Relaxed structures from a DFT study of PCl3 adsorbed on Si0.5Ge0.5(100)-(2×1), with one H on each dimer atom

They can include metastable forms and reference structures, such as a clean host or a free molecule. Learned potentials proposed many of the starting structures, and made any amorphous part.

A slab (Cl3Ge28H24PSi28), relaxed in r2SCAN+rVV10 with the first 32 atoms held:
84
Lattice="11.0667 0 0 0 11.0667 0 0 0 32" pbc="T T F"
H 3.598 0.842 5.015
H 9.121 0.841 5.006
H 4.704 1.916 5.021
H 10.257 1.954 5.036
H 0.807 3.582 5.037
H 6.372 3.599 5.017
H 1.93 4.685 5.029
H 7.483 4.721 5.046
H 9.133 6.326 5.044
H 3.584 6.371 5
H 4.724 7.489 5.036
H 10.237 7.505 5.044
H 0.831 9.102 5.049
H 6.342 9.119 5.042
H 1.928 10.234 5.017
H 7.467 10.225 5.018
Ge 2.767 0 5.959
Ge 8.3 0 5.959
Si 0 2.767 5.959
Ge 5.533 2.767 5.959
Ge 2.767 5.533 5.959
Si 8.3 5.533 5.959
Si 0 8.3 5.959
Si 5.533 8.3 5.959
Si 1.383 1.383 7.343
Ge 6.917 1.383 7.343
Si 4.15 4.15 7.343
Ge 9.683 4.15 7.343
Si 1.383 6.917 7.343
Si 6.917 6.917 7.343
Ge 4.15 9.683 7.343
Ge 9.683 9.683 7.343
Si 2.724 2.807 8.675
Si 0.051 5.513 8.704
Ge 5.532 5.533 8.72
Ge 2.753 8.277 8.741
Si 8.259 8.303 8.689
Si 5.55 11.047 8.715
Ge 11.064 0.045 8.759
Ge 8.332 2.741 8.786
Ge 4.119 1.386 9.986
Ge 9.667 6.9 9.988
Si 1.367 4.128 10.137
Si 6.932 4.163 10.058
Si 1.395 9.699 10.054
Si 9.716 1.399 10.227
Ge 4.16 6.916 10.221
Ge 6.907 9.667 10.169
Ge 5.535 2.778 11.368
Si 8.278 5.543 11.353
Ge 11.056 8.324 11.366
Si 2.768 11.055 11.351
Si 0.036 2.764 11.581
Ge 2.728 5.491 11.622
Si 5.535 8.303 11.635
Ge 8.343 11.062 11.634
Si 1.457 1.282 12.818
Ge 9.627 4.236 12.849
Si 6.985 6.837 12.837
Si 4.08 9.771 12.828
Ge 6.834 1.44 12.931
Ge 1.288 6.987 12.938
Si 9.783 9.613 12.911
Ge 4.226 4.077 12.956
Si 5.004 0.445 14.101
Ge 3.268 2.16 14.13
Si 6.067 5.081 14.117
Si 10.505 6.061 14.119
Ge 8.786 7.793 14.111
Ge 2.271 8.879 14.127
Si 0.512 10.592 14.076
Ge 7.776 3.326 14.166
H 5.347 0.034 15.494
H 5.729 5.509 15.506
H 10.798 5.67 15.527
H 8.366 8.154 15.544
H 0.168 11.008 15.468
H 2.846 2.456 15.575
H 8.19 2.985 15.607
H 2.687 8.548 15.568
P 2.138 4.91 16.708
Cl 0.742 3.544 17.364
Cl 3.783 4.318 17.795
Cl 1.572 6.567 17.792

A slab (Cl3Ge28H24PSi28), relaxed in r2SCAN+rVV10 with the first 32 atoms held:
84
Lattice="11.0667 0 0 0 11.0667 0 0 0 32" pbc="T T F"
H 3.598 0.842 5.015
H 9.121 0.841 5.006
H 4.704 1.916 5.021
H 10.257 1.954 5.036
H 0.807 3.582 5.037
H 6.372 3.599 5.017
H 1.93 4.685 5.029
H 7.483 4.721 5.046
H 9.133 6.326 5.044
H 3.584 6.371 5
H 4.724 7.489 5.036
H 10.237 7.505 5.044
H 0.831 9.102 5.049
H 6.342 9.119 5.042
H 1.928 10.234 5.017
H 7.467 10.225 5.018
Ge 2.767 0 5.959
Ge 8.3 0 5.959
Si 0 2.767 5.959
Ge 5.533 2.767 5.959
Ge 2.767 5.533 5.959
Si 8.3 5.533 5.959
Si 0 8.3 5.959
Si 5.533 8.3 5.959
Si 1.383 1.383 7.343
Ge 6.917 1.383 7.343
Si 4.15 4.15 7.343
Ge 9.683 4.15 7.343
Si 1.383 6.917 7.343
Si 6.917 6.917 7.343
Ge 4.15 9.683 7.343
Ge 9.683 9.683 7.343
Si 2.725 2.808 8.674
Si 0.051 5.513 8.702
Ge 5.533 5.534 8.722
Ge 2.754 8.277 8.742
Si 8.258 8.303 8.688
Si 5.549 11.047 8.714
Ge 11.064 0.044 8.761
Ge 8.331 2.74 8.787
Ge 4.119 1.386 9.984
Ge 9.667 6.9 9.985
Si 1.37 4.13 10.135
Si 6.932 4.163 10.061
Si 1.395 9.7 10.057
Si 9.714 1.397 10.229
Ge 4.163 6.919 10.224
Ge 6.905 9.665 10.168
Ge 5.533 2.776 11.368
Si 8.281 5.544 11.353
Ge 11.053 8.322 11.366
Si 2.77 11.057 11.352
Si 0.038 2.766 11.574
Ge 2.731 5.493 11.621
Si 5.538 8.306 11.642
Ge 8.338 11.056 11.634
Si 1.459 1.291 12.814
Ge 9.636 4.239 12.843
Si 6.995 6.84 12.842
Si 4.083 9.779 12.837
Ge 6.826 1.433 12.932
Ge 1.286 6.985 12.936
Si 9.776 9.606 12.911
Ge 4.224 4.076 12.957
Si 4.992 0.458 14.117
Ge 3.252 2.175 14.149
Si 6.083 5.065 14.1
Si 10.522 6.045 14.138
Ge 8.8 7.781 14.127
Ge 2.255 8.893 14.111
Si 0.5 10.603 14.063
Ge 7.789 3.314 14.151
H 5.343 0.041 15.506
H 5.782 5.472 15.502
H 10.854 5.631 15.532
H 0.164 11.012 15.459
H 2.808 2.51 15.58
H 8.193 2.981 15.596
H 8.37 8.15 15.555
H 2.644 8.594 15.566
P 3.367 6.154 16.748
Cl 4.749 7.526 17.42
Cl 3.961 4.486 17.798
Cl 1.724 6.709 17.856

A slab (Cl3Ge28H24PSi28), relaxed in r2SCAN+rVV10 with the first 32 atoms held:
84
Lattice="11.0667 0 0 0 11.0667 0 0 0 32" pbc="T T F"
H 3.598 0.842 5.015
H 9.121 0.841 5.006
H 4.704 1.916 5.021
H 10.257 1.954 5.036
H 0.807 3.582 5.037
H 6.372 3.599 5.017
H 1.93 4.685 5.029
H 7.483 4.721 5.046
H 9.133 6.326 5.044
H 3.584 6.371 5
H 4.724 7.489 5.036
H 10.237 7.505 5.044
H 0.831 9.102 5.049
H 6.342 9.119 5.042
H 1.928 10.234 5.017
H 7.467 10.225 5.018
Ge 2.767 0 5.959
Ge 8.3 0 5.959
Si 0 2.767 5.959
Ge 5.533 2.767 5.959
Ge 2.767 5.533 5.959
Si 8.3 5.533 5.959
Si 0 8.3 5.959
Si 5.533 8.3 5.959
Si 1.383 1.383 7.343
Ge 6.917 1.383 7.343
Si 4.15 4.15 7.343
Ge 9.683 4.15 7.343
Si 1.383 6.917 7.343
Si 6.917 6.917 7.343
Ge 4.15 9.683 7.343
Ge 9.683 9.683 7.343
Si 2.725 2.806 8.674
Si 0.05 5.513 8.702
Ge 5.533 5.533 8.721
Ge 2.752 8.278 8.742
Si 8.258 8.304 8.688
Si 5.551 11.047 8.713
Ge 11.063 0.045 8.761
Ge 8.332 2.74 8.787
Ge 4.119 1.384 9.983
Ge 9.665 6.902 9.985
Si 1.365 4.126 10.133
Si 6.933 4.161 10.06
Si 1.393 9.701 10.058
Si 9.715 1.398 10.232
Ge 4.162 6.919 10.22
Ge 6.909 9.67 10.169
Ge 5.535 2.772 11.367
Si 8.28 5.544 11.352
Ge 11.049 8.326 11.366
Si 2.77 11.057 11.352
Si 0.036 2.764 11.581
Ge 2.725 5.489 11.611
Si 5.539 8.308 11.634
Ge 8.342 11.06 11.643
Si 1.462 1.288 12.82
Ge 9.633 4.242 12.85
Si 6.989 6.842 12.834
Si 4.085 9.776 12.83
Ge 6.827 1.436 12.942
Ge 4.22 4.073 12.943
Ge 1.283 6.981 12.924
Si 9.779 9.607 12.923
Si 4.992 0.452 14.115
Ge 7.764 3.343 14.145
Si 6.053 5.089 14.101
Si 10.522 6.051 14.139
Ge 8.792 7.779 14.123
Ge 2.277 8.865 14.114
Si 0.528 10.579 14.06
Ge 3.258 2.176 14.151
H 5.337 0.022 15.501
H 5.717 5.497 15.497
H 10.861 5.65 15.535
H 8.346 8.139 15.547
H 0.227 10.985 15.463
H 2.827 2.519 15.585
H 8.163 3.046 15.598
H 2.672 8.532 15.561
P 8.881 0.585 16.727
Cl 10.26 1.965 17.392
Cl 7.232 1.142 17.825
Cl 9.478 9.993 17.791

A slab (Cl3Ge28H24PSi28), relaxed in r2SCAN+rVV10 with the first 32 atoms held:
84
Lattice="11.0667 0 0 0 11.0667 0 0 0 32" pbc="T T F"
H 3.598 0.842 5.015
H 9.121 0.841 5.006
H 4.704 1.916 5.021
H 10.257 1.954 5.036
H 0.807 3.582 5.037
H 6.372 3.599 5.017
H 1.93 4.685 5.029
H 7.483 4.721 5.046
H 9.133 6.326 5.044
H 3.584 6.371 5
H 4.724 7.489 5.036
H 10.237 7.505 5.044
H 0.831 9.102 5.049
H 6.342 9.119 5.042
H 1.928 10.234 5.017
H 7.467 10.225 5.018
Ge 2.767 0 5.959
Ge 8.3 0 5.959
Si 0 2.767 5.959
Ge 5.533 2.767 5.959
Ge 2.767 5.533 5.959
Si 8.3 5.533 5.959
Si 0 8.3 5.959
Si 5.533 8.3 5.959
Si 1.383 1.383 7.343
Ge 6.917 1.383 7.343
Si 4.15 4.15 7.343
Ge 9.683 4.15 7.343
Si 1.383 6.917 7.343
Si 6.917 6.917 7.343
Ge 4.15 9.683 7.343
Ge 9.683 9.683 7.343
Si 2.725 2.807 8.675
Si 0.053 5.512 8.702
Ge 5.532 5.533 8.721
Ge 2.754 8.275 8.74
Si 8.259 8.303 8.689
Si 5.55 11.049 8.714
Ge 11.064 0.045 8.76
Ge 8.33 2.74 8.786
Ge 4.12 1.387 9.987
Ge 9.67 6.901 9.983
Si 1.37 4.13 10.137
Si 6.931 4.162 10.061
Si 1.395 9.697 10.053
Si 9.713 1.399 10.227
Ge 4.16 6.917 10.223
Ge 6.905 9.669 10.168
Si 8.286 5.542 11.348
Si 2.771 11.051 11.348
Ge 5.53 2.78 11.374
Ge 11.054 8.323 11.366
Si 0.035 2.766 11.575
Ge 2.727 5.494 11.626
Si 5.535 8.307 11.635
Ge 8.339 11.06 11.636
Si 1.454 1.281 12.803
Ge 9.634 4.239 12.85
Si 6.996 6.843 12.824
Si 4.08 9.773 12.836
Ge 6.828 1.439 12.935
Ge 1.284 6.988 12.939
Si 9.779 9.609 12.91
Ge 4.221 4.081 12.967
Si 4.995 0.452 14.11
Ge 3.25 2.16 14.13
Si 6.083 5.085 14.098
Si 10.515 6.053 14.137
Ge 8.793 7.785 14.115
Ge 2.263 8.884 14.127
Si 0.507 10.596 14.067
Ge 7.781 3.324 14.16
H 5.338 0.042 15.504
H 5.79 5.547 15.486
H 10.834 5.656 15.539
H 8.356 8.152 15.542
H 0.166 11.019 15.457
H 2.776 2.45 15.564
H 8.184 2.992 15.606
H 2.662 8.562 15.575
Cl 2.78 5.497 16.377
P 4.143 4.184 17.204
Cl 2.936 3.187 18.538
Cl 5.144 5.446 18.484
